Relaxed structures from a DFT study of interstitial Si in Ti5Si3 (P63/mcm)

They can include metastable forms and reference structures, such as a clean host or a free molecule. Learned potentials proposed many of the starting structures, and made any amorphous part.

A periodic cell (Si55Ti90), relaxed in r2SCAN:
145
Lattice="0 -12.8936 0 11.1662 -6.4468 0 0 0 15.3351" pbc="T T T"
Ti 4.524 -7.834 0.835
Si 2.913 -12.909 1.222
Si 6 -10.392 1.223
Si 2.232 -8.977 1.22
Si 9.722 -8.977 1.225
Si 6.659 -6.421 1.219
Si 9.71 -16.817 1.29
Si 5.995 -15.41 1.276
Ti 8.38 -14.513 1.273
Ti 5.587 -12.892 1.27
Si 10.35 -12.896 1.276
Ti 0.928 -11.292 1.27
Ti 8.372 -11.284 1.27
Ti 1.833 -6.444 1.278
Ti 9.316 -6.449 1.27
Ti 4.666 -4.809 1.278
Si 2.267 -3.925 1.284
Ti 0.936 -1.622 1.267
Ti 3.651 -10.815 2.516
Ti 7.536 -8.568 2.519
Ti 3.729 -15.033 2.553
Ti 11.157 -10.745 2.553
Ti 0.012 -8.594 2.551
Ti 7.438 -4.307 2.551
Si 5.128 -8.889 2.776
Ti 10.236 -17.727 3.833
Si 8.908 -15.427 3.833
Ti 6.524 -14.507 3.833
Ti 1.852 -12.893 3.833
Si 4.552 -12.883 3.834
Ti 9.303 -12.902 3.833
Ti 6.413 -11.106 3.833
Si 1.453 -10.361 3.834
Si 8.883 -10.383 3.833
Ti 2.841 -8.058 3.835
Ti 10.241 -8.05 3.834
Ti 5.56 -6.489 3.832
Si 0.817 -6.449 3.834
Si 8.248 -6.438 3.834
Ti 2.786 -4.824 3.833
Si 5.178 -3.931 3.833
Si 1.459 -2.525 3.833
Si 5.138 -8.888 4.887
Ti 3.729 -15.033 5.114
Ti 3.653 -10.811 5.149
Ti 11.156 -10.744 5.114
Ti 0.012 -8.594 5.115
Ti 7.438 -4.307 5.115
Ti 7.543 -8.568 5.152
Si 9.711 -16.817 6.377
Si 5.995 -15.41 6.391
Ti 8.38 -14.513 6.394
Si 2.915 -12.908 6.442
Ti 5.588 -12.892 6.397
Si 10.35 -12.896 6.391
Ti 0.928 -11.291 6.397
Ti 8.373 -11.283 6.397
Si 6.002 -10.392 6.444
Si 2.233 -8.977 6.447
Si 9.725 -8.977 6.445
Ti 1.834 -6.444 6.389
Si 6.66 -6.421 6.447
Ti 9.317 -6.449 6.397
Ti 4.666 -4.809 6.388
Si 2.268 -3.925 6.383
Ti 0.938 -1.621 6.4
Ti 4.526 -7.837 6.829
Ti 7.463 -17.167 7.677
Ti 11.137 -15.046 7.677
Ti 3.726 -10.728 7.715
Ti 7.431 -8.589 7.716
Ti 0.015 -4.31 7.672
Ti 3.727 -2.166 7.672
Ti 10.232 -17.72 8.949
Ti 6.513 -14.5 8.949
Si 4.521 -12.902 8.945
Ti 9.303 -12.889 8.949
Si 1.447 -10.369 8.944
Si 8.916 -10.365 8.945
Si 0.798 -6.455 8.947
Si 8.258 -6.436 8.944
Ti 2.813 -4.87 8.935
Si 5.192 -3.918 8.947
Si 8.898 -15.409 8.963
Ti 1.853 -12.902 8.963
Ti 6.523 -11.296 8.961
Ti 2.78 -8.068 9.02
Ti 10.249 -8.054 8.964
Ti 5.599 -6.441 9.02
Si 1.469 -2.542 8.951
Si 5.193 -8.992 9.073
Ti 7.451 -17.183 10.229
Ti 11.158 -15.044 10.229
Ti 3.705 -10.77 10.238
Ti 7.477 -8.592 10.238
Ti 0.008 -4.305 10.226
Ti 3.726 -2.159 10.226
Si 9.709 -16.814 11.501
Si 5.987 -15.416 11.501
Ti 8.373 -14.501 11.501
Si 2.914 -12.913 11.501
Ti 5.584 -12.889 11.501
Si 10.359 -12.892 11.501
Ti 0.92 -11.301 11.501
Ti 8.372 -11.279 11.501
Si 5.977 -10.35 11.501
Si 2.25 -8.99 11.501
Si 9.728 -8.979 11.501
Ti 4.642 -8.038 11.501
Ti 1.856 -6.457 11.501
Si 6.662 -6.443 11.501
Ti 9.328 -6.446 11.501
Ti 4.666 -4.835 11.501
Si 2.273 -3.935 11.501
Ti 0.941 -1.628 11.501
Ti 7.451 -17.184 12.773
Ti 11.158 -15.043 12.773
Ti 3.704 -10.771 12.763
Ti 7.477 -8.592 12.764
Ti 0.008 -4.306 12.776
Ti 3.726 -2.159 12.776
Si 5.192 -8.992 13.928
Si 8.898 -15.41 14.038
Ti 1.852 -12.902 14.038
Ti 6.523 -11.296 14.041
Ti 2.78 -8.068 13.98
Ti 10.248 -8.055 14.039
Ti 5.599 -6.441 13.98
Ti 10.232 -17.721 14.053
Ti 6.513 -14.5 14.053
Si 4.52 -12.903 14.057
Ti 9.303 -12.889 14.053
Si 1.447 -10.369 14.057
Si 8.915 -10.365 14.058
Si 0.798 -6.455 14.055
Si 8.257 -6.437 14.058
Ti 2.813 -4.87 14.067
Si 5.192 -3.918 14.054
Si 1.469 -2.543 14.051
Ti 7.463 -17.167 15.324
Ti 11.137 -15.046 15.324
Ti 3.725 -10.728 15.286
Ti 7.429 -8.589 15.287
Ti 0.014 -4.31 15.33
Ti 3.727 -2.167 15.329

A periodic cell (Si55Ti90), relaxed in r2SCAN:
145
Lattice="0 -12.8936 0 11.1662 -6.4468 0 0 0 15.3351" pbc="T T T"
Si 2.269 -8.985 1.221
Ti 4.663 -8.066 1.244
Ti 1.869 -6.452 1.244
Si 6.656 -6.452 1.222
Ti 4.663 -4.839 1.244
Si 2.269 -3.919 1.222
Si 9.719 -16.822 1.263
Si 5.995 -15.425 1.276
Ti 8.386 -14.513 1.265
Si 2.923 -12.899 1.264
Ti 5.59 -12.899 1.265
Si 10.371 -12.899 1.276
Ti 0.934 -11.297 1.263
Ti 8.386 -11.285 1.265
Si 5.995 -10.373 1.276
Si 9.719 -8.976 1.263
Ti 9.327 -6.452 1.262
Ti 0.934 -1.607 1.262
Ti 3.724 -10.752 2.539
Ti 0.011 -8.608 2.539
Ti 7.46 -8.596 2.539
Ti 0.011 -4.296 2.539
Ti 7.459 -4.308 2.539
Ti 3.725 -2.152 2.539
Ti 2.747 -8.158 3.718
Ti 5.702 -6.452 3.719
Ti 2.747 -4.746 3.718
Ti 10.245 -17.734 3.821
Si 8.912 -15.425 3.82
Ti 6.533 -14.495 3.81
Ti 1.87 -12.899 3.821
Si 4.537 -12.899 3.82
Ti 9.296 -12.899 3.81
Ti 6.533 -11.303 3.811
Si 1.453 -10.399 3.839
Si 8.912 -10.373 3.82
Si 5.201 -8.998 3.825
Ti 10.246 -8.063 3.821
Si 0.792 -6.452 3.825
Si 8.289 -6.452 3.839
Si 5.201 -3.907 3.825
Si 1.453 -2.505 3.839
Ti 7.457 -17.195 5.103
Ti 3.732 -15.044 5.103
Ti 3.732 -10.754 5.103
Ti 0.006 -8.603 5.103
Ti 7.457 -8.603 5.103
Si 3.732 -6.452 5.103
Ti 0.006 -4.301 5.103
Si 9.717 -16.82 6.386
Si 6.011 -15.399 6.367
Ti 8.384 -14.51 6.385
Si 2.926 -12.899 6.386
Ti 5.593 -12.899 6.385
Si 10.34 -12.899 6.367
Ti 0.931 -11.303 6.395
Ti 8.384 -11.288 6.385
Si 6.011 -10.399 6.367
Si 2.262 -8.998 6.381
Si 9.717 -8.978 6.386
Si 6.671 -6.452 6.381
Ti 9.333 -6.452 6.395
Si 2.262 -3.907 6.381
Ti 0.931 -1.601 6.395
Ti 4.717 -8.158 6.487
Ti 1.762 -6.452 6.487
Ti 4.717 -4.746 6.487
Ti 7.452 -17.189 7.667
Ti 3.739 -15.045 7.667
Ti 3.739 -10.752 7.667
Ti 0.004 -8.596 7.667
Ti 7.452 -8.608 7.667
Ti 0.004 -4.308 7.667
Ti 10.244 -17.732 8.941
Si 8.911 -15.422 8.942
Ti 6.529 -14.5 8.943
Ti 1.873 -12.899 8.941
Si 4.54 -12.899 8.942
Ti 9.303 -12.899 8.943
Ti 6.529 -11.298 8.943
Si 1.468 -10.373 8.93
Si 8.911 -10.376 8.942
Ti 10.244 -8.066 8.941
Si 8.259 -6.452 8.929
Si 1.468 -2.532 8.93
Si 5.194 -8.985 8.984
Ti 2.8 -8.066 8.962
Si 0.807 -6.452 8.984
Ti 5.595 -6.452 8.962
Ti 2.8 -4.839 8.962
Si 5.194 -3.92 8.984
Ti 7.462 -17.199 10.223
Ti 3.725 -15.042 10.223
Ti 3.725 -10.756 10.223
Ti 0.007 -8.61 10.223
Ti 7.462 -8.599 10.223
Ti 0.007 -4.295 10.223
Si 9.718 -16.821 11.498
Si 5.994 -15.427 11.492
Ti 8.384 -14.51 11.492
Si 2.924 -12.899 11.498
Ti 5.593 -12.899 11.492
Si 10.372 -12.899 11.492
Ti 0.938 -11.291 11.492
Ti 8.384 -11.288 11.492
Si 5.994 -10.371 11.492
Si 2.271 -8.981 11.502
Si 9.718 -8.976 11.498
Ti 4.661 -8.062 11.498
Ti 1.873 -6.452 11.498
Si 6.652 -6.452 11.502
Ti 9.319 -6.452 11.492
Ti 4.661 -4.842 11.498
Si 2.271 -3.923 11.502
Ti 0.938 -1.613 11.492
Ti 7.455 -17.196 12.77
Ti 3.732 -15.046 12.77
Ti 3.732 -10.752 12.77
Ti 0.008 -8.602 12.77
Ti 7.456 -8.602 12.77
Ti 0.008 -4.302 12.77
Ti 10.245 -17.734 14.049
Si 8.911 -15.423 14.042
Ti 6.525 -14.507 14.049
Ti 1.87 -12.899 14.049
Si 4.539 -12.899 14.042
Ti 9.31 -12.899 14.049
Ti 6.525 -11.291 14.049
Si 1.469 -10.371 14.049
Si 8.911 -10.374 14.042
Si 5.192 -8.981 14.039
Ti 2.802 -8.062 14.043
Ti 10.245 -8.063 14.049
Si 0.811 -6.452 14.039
Ti 5.591 -6.452 14.043
Si 8.257 -6.452 14.049
Ti 2.802 -4.842 14.043
Si 5.192 -3.923 14.039
Si 1.469 -2.533 14.049
Ti 7.456 -17.188 15.318
Ti 3.738 -15.042 15.318
Ti 3.738 -10.756 15.318
Ti 0.001 -8.599 15.318
Ti 7.456 -8.61 15.318
Ti 0.001 -4.305 15.318

A periodic cell (Si55Ti90), relaxed in r2SCAN:
145
Lattice="0 -12.8936 0 11.1662 -6.4468 0 0 0 15.3351" pbc="T T T"
Si 5.986 -15.421 1.228
Ti 5.585 -12.889 1.25
Si 10.373 -12.889 1.227
Ti 8.38 -11.275 1.25
Si 5.986 -10.356 1.228
Si 9.712 -16.809 1.282
Ti 8.38 -14.502 1.25
Si 2.921 -12.889 1.282
Ti 0.936 -11.275 1.271
Si 2.269 -8.965 1.27
Si 9.712 -8.968 1.283
Ti 4.651 -8.043 1.269
Ti 1.877 -6.442 1.269
Si 6.64 -6.442 1.27
Ti 9.307 -6.442 1.271
Ti 4.651 -4.84 1.269
Si 2.269 -3.919 1.27
Ti 0.936 -1.609 1.271
Ti 3.728 -10.732 2.545
Ti 0.01 -8.586 2.545
Ti 7.441 -8.588 2.545
Ti 0.01 -4.298 2.545
Ti 7.441 -4.295 2.545
Ti 3.728 -2.151 2.545
Ti 6.463 -14.595 3.725
Ti 9.419 -12.889 3.724
Ti 6.464 -11.183 3.724
Ti 10.249 -17.74 3.816
Si 8.918 -15.434 3.832
Ti 1.847 -12.889 3.817
Si 4.509 -12.889 3.831
Si 1.463 -10.363 3.826
Si 8.918 -10.343 3.831
Si 5.17 -8.942 3.846
Ti 2.796 -8.053 3.828
Ti 10.249 -8.037 3.817
Si 0.84 -6.442 3.845
Ti 5.587 -6.442 3.827
Si 8.254 -6.442 3.826
Ti 2.796 -4.831 3.827
Si 5.17 -3.942 3.845
Si 1.463 -2.521 3.826
Ti 7.448 -17.191 5.109
Ti 3.723 -15.04 5.109
Si 7.449 -12.889 5.109
Ti 3.723 -10.738 5.109
Ti 0.008 -8.593 5.109
Ti 7.449 -8.587 5.109
Ti 0.008 -4.291 5.109
Si 9.727 -16.836 6.373
Si 5.979 -15.434 6.387
Si 2.891 -12.889 6.373
Si 10.388 -12.889 6.387
Ti 0.935 -11.277 6.391
Si 5.979 -10.343 6.386
Si 2.268 -8.968 6.393
Si 9.727 -8.941 6.373
Ti 4.648 -8.038 6.402
Ti 1.884 -6.442 6.402
Si 6.643 -6.442 6.392
Ti 9.31 -6.442 6.391
Ti 4.648 -4.846 6.402
Si 2.268 -3.916 6.392
Ti 0.935 -1.606 6.391
Ti 8.433 -14.595 6.494
Ti 5.479 -12.889 6.493
Ti 8.434 -11.183 6.493
Ti 7.456 -17.189 7.673
Ti 3.721 -15.033 7.673
Ti 3.721 -10.745 7.673
Ti 0.003 -8.598 7.673
Ti 7.455 -8.589 7.673
Ti 0.003 -4.286 7.673
Ti 10.246 -17.734 8.949
Ti 1.853 -12.889 8.95
Si 1.461 -10.365 8.948
Si 5.185 -8.968 8.936
Ti 2.795 -8.056 8.947
Ti 10.246 -8.043 8.949
Si 0.809 -6.442 8.936
Ti 5.59 -6.442 8.947
Si 8.257 -6.442 8.948
Ti 2.795 -4.828 8.947
Si 5.185 -3.916 8.936
Si 1.461 -2.519 8.949
Si 8.911 -15.421 8.991
Ti 6.517 -14.502 8.968
Si 4.524 -12.889 8.99
Ti 9.312 -12.889 8.968
Ti 6.517 -11.275 8.968
Si 8.911 -10.356 8.99
Ti 3.724 -10.731 10.229
Ti 0.013 -8.588 10.229
Ti 7.442 -8.585 10.229
Ti 0.013 -4.295 10.229
Ti 7.442 -4.299 10.229
Ti 3.724 -2.152 10.229
Si 9.711 -16.808 11.498
Si 5.988 -15.418 11.508
Ti 8.378 -14.499 11.504
Si 2.923 -12.889 11.498
Ti 5.589 -12.889 11.504
Si 10.369 -12.889 11.508
Ti 0.935 -11.277 11.498
Ti 8.378 -11.279 11.504
Si 5.988 -10.36 11.508
Si 2.269 -8.966 11.505
Si 9.711 -8.97 11.498
Ti 4.655 -8.05 11.498
Ti 1.87 -6.442 11.498
Si 6.641 -6.442 11.505
Ti 9.31 -6.442 11.498
Ti 4.655 -4.834 11.498
Si 2.269 -3.917 11.505
Ti 0.935 -1.607 11.498
Ti 7.449 -17.189 12.777
Ti 3.725 -15.039 12.777
Ti 3.725 -10.739 12.777
Ti 0.006 -8.592 12.777
Ti 7.448 -8.589 12.777
Ti 0.006 -4.292 12.777
Si 8.909 -15.418 14.045
Ti 6.519 -14.499 14.049
Si 4.528 -12.889 14.045
Ti 9.307 -12.889 14.049
Ti 6.519 -11.279 14.049
Si 1.462 -10.364 14.049
Si 8.909 -10.36 14.045
Si 8.256 -6.442 14.049
Si 1.462 -2.519 14.049
Ti 10.242 -17.728 14.055
Ti 1.861 -12.889 14.055
Si 5.186 -8.97 14.055
Ti 2.796 -8.053 14.055
Ti 10.242 -8.05 14.056
Si 0.808 -6.442 14.055
Ti 5.587 -6.442 14.055
Ti 2.796 -4.831 14.055
Si 5.186 -3.914 14.055
Ti 7.455 -17.193 15.324
Ti 3.718 -15.035 15.324
Ti 3.718 -10.742 15.324
Ti 0.007 -8.599 15.324
Ti 7.455 -8.585 15.324
Ti 0.007 -4.285 15.324

A periodic cell (Si55Ti90), relaxed in r2SCAN:
145
Lattice="0 -12.8936 0 11.1662 -6.4468 0 0 0 15.3351" pbc="T T T"
Si 2.914 -12.927 1.233
Ti 5.585 -12.911 1.236
Ti 8.388 -11.293 1.236
Si 9.738 -8.988 1.233
Ti 4.645 -8.046 1.205
Si 2.275 -3.942 1.244
Si 9.711 -16.821 1.26
Si 5.987 -15.435 1.257
Ti 8.376 -14.508 1.284
Si 10.373 -12.902 1.257
Ti 0.929 -11.306 1.252
Si 5.99 -10.375 1.253
Si 2.262 -8.994 1.284
Ti 1.872 -6.463 1.266
Si 6.657 -6.456 1.284
Ti 9.327 -6.458 1.252
Ti 4.661 -4.853 1.266
Ti 0.944 -1.635 1.26
Ti 3.696 -10.822 2.492
Ti 0.001 -8.603 2.542
Ti 7.524 -8.612 2.491
Ti 0.026 -4.307 2.533
Ti 7.45 -4.303 2.542
Ti 3.717 -2.176 2.533
Si 5.268 -9.125 3.471
Ti 10.244 -17.744 3.815
Si 8.914 -15.439 3.838
Ti 6.522 -14.54 3.815
Ti 1.873 -12.893 3.817
Si 4.543 -12.933 3.779
Ti 9.331 -12.919 3.815
Ti 6.575 -11.388 3.762
Si 1.471 -10.367 3.784
Si 8.929 -10.401 3.779
Ti 10.23 -8.069 3.817
Si 0.836 -6.462 3.796
Si 8.243 -6.458 3.784
Ti 2.786 -4.826 3.825
Si 5.178 -3.955 3.796
Si 1.456 -2.522 3.839
Ti 2.863 -8.088 3.873
Ti 5.573 -6.523 3.873
Ti 3.737 -10.786 5.032
Ti 7.473 -8.63 5.032
Ti 3.73 -15.043 5.098
Ti 11.162 -10.752 5.098
Ti 0.023 -8.6 5.103
Ti 7.436 -4.32 5.103
Si 4.958 -8.585 5.675
Si 9.718 -16.833 6.335
Ti 5.574 -12.933 6.34
Ti 8.413 -11.294 6.34
Si 6.08 -10.532 6.297
Si 6.016 -15.389 6.396
Ti 8.378 -14.512 6.381
Si 2.925 -12.869 6.414
Si 10.319 -12.905 6.396
Ti 0.959 -11.242 6.352
Si 9.682 -8.968 6.414
Si 2.268 -8.907 6.441
Ti 9.255 -6.452 6.352
Ti 1.697 -6.394 6.356
Si 6.579 -6.418 6.441
Ti 4.689 -4.668 6.356
Si 2.245 -3.89 6.381
Ti 0.906 -1.57 6.379
Ti 4.089 -7.084 7.222
Ti 3.807 -10.616 7.626
Ti 7.29 -8.605 7.626
Ti 7.488 -17.146 7.667
Ti 11.104 -15.058 7.667
Ti 3.719 -15.034 7.654
Ti 11.16 -10.738 7.654
Ti 10.236 -17.73 8.915
Ti 6.517 -14.458 8.944
Ti 1.857 -12.896 8.94
Si 4.514 -12.855 8.885
Ti 9.262 -12.873 8.944
Ti 6.474 -11.214 8.889
Si 1.45 -10.386 8.883
Si 8.876 -10.337 8.884
Ti 10.239 -8.056 8.94
Si 0.75 -6.431 8.946
Si 8.269 -6.449 8.883
Ti 2.82 -4.884 8.886
Si 5.194 -3.865 8.946
Si 1.465 -2.537 8.935
Si 8.892 -15.403 8.993
Si 5.126 -8.879 9.067
Ti 2.672 -8.095 9.123
Ti 5.674 -6.362 9.123
Ti 3.725 -15.007 10.207
Ti 3.689 -10.735 10.212
Ti 11.134 -10.729 10.207
Ti 0.013 -8.604 10.224
Ti 7.452 -8.563 10.212
Ti 7.445 -4.313 10.224
Si 9.708 -16.815 11.478
Si 5.987 -15.408 11.475
Ti 8.373 -14.503 11.518
Si 2.912 -12.889 11.499
Ti 5.581 -12.878 11.47
Si 10.35 -12.889 11.475
Ti 0.926 -11.284 11.477
Ti 8.362 -11.272 11.47
Si 5.97 -10.342 11.453
Si 9.705 -8.967 11.499
Ti 1.844 -6.444 11.522
Ti 9.309 -6.445 11.477
Ti 4.658 -4.819 11.522
Si 2.261 -3.917 11.455
Ti 0.925 -1.603 11.489
Si 2.252 -8.974 11.585
Ti 4.638 -8.033 11.568
Si 6.645 -6.438 11.585
Ti 7.453 -17.168 12.779
Ti 11.141 -15.038 12.779
Ti 3.734 -10.753 12.776
Ti 7.444 -8.61 12.776
Ti 0.008 -4.305 12.756
Ti 3.723 -2.16 12.756
Ti 10.235 -17.728 14.036
Ti 6.515 -14.507 14.043
Ti 1.857 -12.9 14.034
Si 4.526 -12.905 14.03
Ti 9.305 -12.896 14.043
Ti 6.521 -11.295 14.018
Si 1.457 -10.369 14.027
Si 8.913 -10.373 14.03
Ti 10.243 -8.059 14.034
Si 8.251 -6.446 14.027
Ti 2.796 -4.844 14.025
Si 1.463 -2.535 14.035
Si 8.902 -15.419 14.074
Si 5.187 -8.984 14.06
Ti 2.796 -8.063 14.077
Si 0.806 -6.455 14.056
Ti 5.584 -6.452 14.077
Si 5.186 -3.926 14.056
Ti 3.717 -10.76 15.307
Ti 0.009 -8.606 15.329
Ti 7.46 -8.599 15.307
Ti 0.01 -4.31 15.311
Ti 7.448 -4.311 15.329
Ti 3.727 -2.164 15.311

A periodic cell (Si55Ti90), relaxed in r2SCAN:
145
Lattice="0 -12.8936 0 11.1662 -6.4468 0 0 0 15.3351" pbc="T T T"
Ti 4.687 -8.153 1.168
Ti 1.732 -6.447 1.168
Ti 4.687 -4.741 1.168
Si 9.688 -16.815 1.269
Si 5.981 -15.393 1.289
Ti 8.355 -14.505 1.271
Si 2.897 -12.894 1.269
Ti 5.564 -12.894 1.271
Si 10.311 -12.894 1.289
Ti 0.902 -11.298 1.26
Ti 8.355 -11.282 1.271
Si 5.981 -10.394 1.289
Si 2.233 -8.992 1.275
Si 9.688 -8.973 1.269
Si 6.642 -6.447 1.275
Ti 9.304 -6.447 1.26
Si 2.233 -3.901 1.275
Ti 0.902 -1.596 1.26
Ti 11.143 -15.045 2.553
Ti 3.702 -10.749 2.552
Ti 11.143 -10.742 2.553
Ti 7.428 -8.598 2.553
Si 3.702 -6.447 2.553
Ti 7.428 -4.296 2.553
Ti 3.702 -2.145 2.553
Ti 10.216 -17.729 3.834
Si 8.883 -15.42 3.836
Ti 6.503 -14.489 3.845
Ti 1.841 -12.894 3.834
Si 4.508 -12.894 3.836
Ti 9.267 -12.894 3.845
Ti 6.503 -11.298 3.845
Si 1.423 -10.394 3.816
Si 8.883 -10.368 3.836
Si 5.172 -8.992 3.83
Ti 10.216 -8.058 3.834
Si 0.763 -6.447 3.83
Si 8.26 -6.447 3.816
Si 5.172 -3.901 3.83
Si 1.424 -2.5 3.816
Ti 2.717 -8.153 3.937
Ti 5.672 -6.447 3.937
Ti 2.717 -4.741 3.937
Ti 11.148 -15.05 5.116
Ti 3.695 -10.747 5.116
Ti 11.148 -10.737 5.117
Ti 7.43 -8.591 5.116
Ti 7.43 -4.303 5.116
Ti 3.695 -2.147 5.116
Si 9.69 -16.817 6.392
Si 5.966 -15.42 6.379
Ti 8.356 -14.508 6.391
Si 2.894 -12.894 6.392
Ti 5.561 -12.894 6.391
Si 10.342 -12.894 6.379
Ti 0.905 -11.292 6.393
Ti 8.356 -11.28 6.391
Si 5.966 -10.367 6.379
Si 2.24 -8.979 6.434
Si 9.69 -8.97 6.392
Ti 4.634 -8.06 6.412
Ti 1.839 -6.447 6.412
Si 6.627 -6.447 6.434
Ti 9.297 -6.447 6.393
Ti 4.634 -4.833 6.412
Si 2.24 -3.914 6.434
Ti 0.905 -1.601 6.393
Ti 11.138 -15.04 7.672
Ti 3.709 -10.751 7.672
Ti 11.138 -10.747 7.672
Ti 7.427 -8.604 7.672
Ti 7.427 -4.29 7.672
Ti 3.709 -2.143 7.672
Ti 10.216 -17.729 8.942
Si 8.882 -15.418 8.948
Ti 6.496 -14.502 8.941
Ti 1.841 -12.894 8.942
Si 4.51 -12.894 8.948
Ti 9.281 -12.894 8.941
Ti 6.496 -11.286 8.941
Si 1.44 -10.366 8.941
Si 8.882 -10.369 8.948
Ti 2.773 -8.057 8.948
Ti 10.216 -8.058 8.942
Ti 5.561 -6.447 8.948
Si 8.228 -6.447 8.941
Ti 2.773 -4.837 8.948
Si 1.44 -2.528 8.941
Si 5.163 -8.976 8.952
Si 0.782 -6.447 8.952
Si 5.163 -3.917 8.952
Ti 11.145 -15.044 10.22
Ti 3.703 -10.747 10.22
Ti 11.145 -10.744 10.22
Ti 7.426 -8.597 10.22
Ti 7.426 -4.297 10.22
Ti 3.703 -2.147 10.22
Si 9.689 -16.816 11.492
Si 5.965 -15.421 11.499
Ti 8.355 -14.505 11.498
Si 2.895 -12.894 11.492
Ti 5.564 -12.894 11.498
Si 10.343 -12.894 11.499
Ti 0.909 -11.286 11.499
Ti 8.355 -11.282 11.498
Si 5.965 -10.366 11.499
Si 2.242 -8.976 11.488
Si 9.689 -8.971 11.492
Ti 4.632 -8.057 11.492
Ti 1.844 -6.447 11.492
Si 6.623 -6.447 11.488
Ti 9.29 -6.447 11.499
Ti 4.632 -4.837 11.492
Si 2.242 -3.918 11.489
Ti 0.909 -1.608 11.499
Ti 11.144 -15.051 12.768
Ti 3.696 -10.751 12.768
Ti 11.144 -10.736 12.768
Ti 7.433 -8.594 12.768
Ti 7.433 -4.3 12.768
Ti 3.696 -2.143 12.768
Ti 10.215 -17.727 14.049
Si 8.881 -15.417 14.048
Ti 6.5 -14.495 14.047
Ti 1.844 -12.894 14.049
Si 4.511 -12.894 14.048
Ti 9.274 -12.894 14.047
Ti 6.5 -11.292 14.047
Si 8.882 -10.37 14.048
Si 5.165 -8.98 14.006
Ti 2.771 -8.06 14.028
Ti 10.215 -8.061 14.05
Si 0.778 -6.447 14.006
Ti 5.566 -6.447 14.028
Ti 2.771 -4.833 14.029
Si 5.165 -3.914 14.006
Si 1.439 -10.368 14.061
Si 8.229 -6.447 14.061
Si 1.439 -2.526 14.061
Ti 11.141 -15.038 15.324
Ti 3.71 -10.747 15.324
Ti 11.141 -10.75 15.324
Ti 7.423 -8.603 15.324
Ti 7.423 -4.291 15.324
Ti 3.71 -2.147 15.324
